Relaxed structures: CdAlBiTe

In CdAlBiTe, every Bi atom was replaced by As or Sb. Each began in the structure of CdAlBiTe, and the atoms and the lattice relaxed within its symmetry.

CdAlBiTe (R3m), relaxed in LDA (ABINIT):
{"group": "R3m", "cell": {"a": 4.478, "c": 22.036}, "sites": [["Al", "3a", 0, 0, 0.4992], ["Bi", "3a", 0, 0, 0.1272], ["Cd", "3a", 0, 0, 0.9998], ["Te", "3a", 0, 0, 0.6189]]}

CdAlBiTe (R3m), relaxed in mBEEF (VASP):
{"group": "R3m", "cell": {"a": 4.55, "c": 22.448}, "sites": [["Al", "3a", 0, 0, 0.4995], ["Bi", "3a", 0, 0, 0.1274], ["Cd", "3a", 0, 0, 0.0006], ["Te", "3a", 0, 0, 0.6176]]}

CdAlAsTe (R3m), relaxed in mBEEF (VASP):
{"group": "R3m", "cell": {"a": 4.241, "c": 21.737}, "sites": [["Al", "3a", 0, 0, 0.5068], ["As", "3a", 0, 0, 0.8714], ["Cd", "3a", 0, 0, 0.9915], ["Te", "3a", 0, 0, 0.3853]]}

CdAlSbTe (R3m), relaxed in mBEEF (VASP):
{"group": "R3m", "cell": {"a": 4.465, "c": 22.214}, "sites": [["Al", "3a", 0, 0, 0.4976], ["Cd", "3a", 0, 0, 0.0029], ["Sb", "3a", 0, 0, 0.1277], ["Te", "3a", 0, 0, 0.6169]]}

CdAlSbTe (R3m), held on the lattice of CdAlBiTe, relaxed in r2SCAN (VASP):
{"group": "R3m", "cell": {"a": 4.545, "c": 22.497}, "sites": [["Al", "3a", 0, 0, 0.4976], ["Cd", "3a", 0, 0, 0.0025], ["Sb", "3a", 0, 0, 0.128], ["Te", "3a", 0, 0, 0.6171]]}

CdAlSbTe (R3m), held on the lattice of CdAlBiTe, relaxed in PBEsol (VASP):
{"group": "R3m", "cell": {"a": 4.526, "c": 22.315}, "sites": [["Al", "3a", 0, 0, 0.4975], ["Cd", "3a", 0, 0, 0.002], ["Sb", "3a", 0, 0, 0.1277], ["Te", "3a", 0, 0, 0.6179]]}

CdAlSbTe (R3m), held on the lattice of CdAlBiTe, relaxed in LDA (ABINIT):
{"group": "R3m", "cell": {"a": 4.478, "c": 22.036}, "sites": [["Al", "3a", 0, 0, 0.4973], ["Cd", "3a", 0, 0, 0.0019], ["Sb", "3a", 0, 0, 0.1276], ["Te", "3a", 0, 0, 0.6183]]}

CdAlSbTe (R3m), held on the lattice of CdAlBiTe, relaxed in mBEEF (VASP):
{"group": "R3m", "cell": {"a": 4.55, "c": 22.449}, "sites": [["Al", "3a", 0, 0, 0.4977], ["Cd", "3a", 0, 0, 0.0026], ["Sb", "3a", 0, 0, 0.1279], ["Te", "3a", 0, 0, 0.617]]}
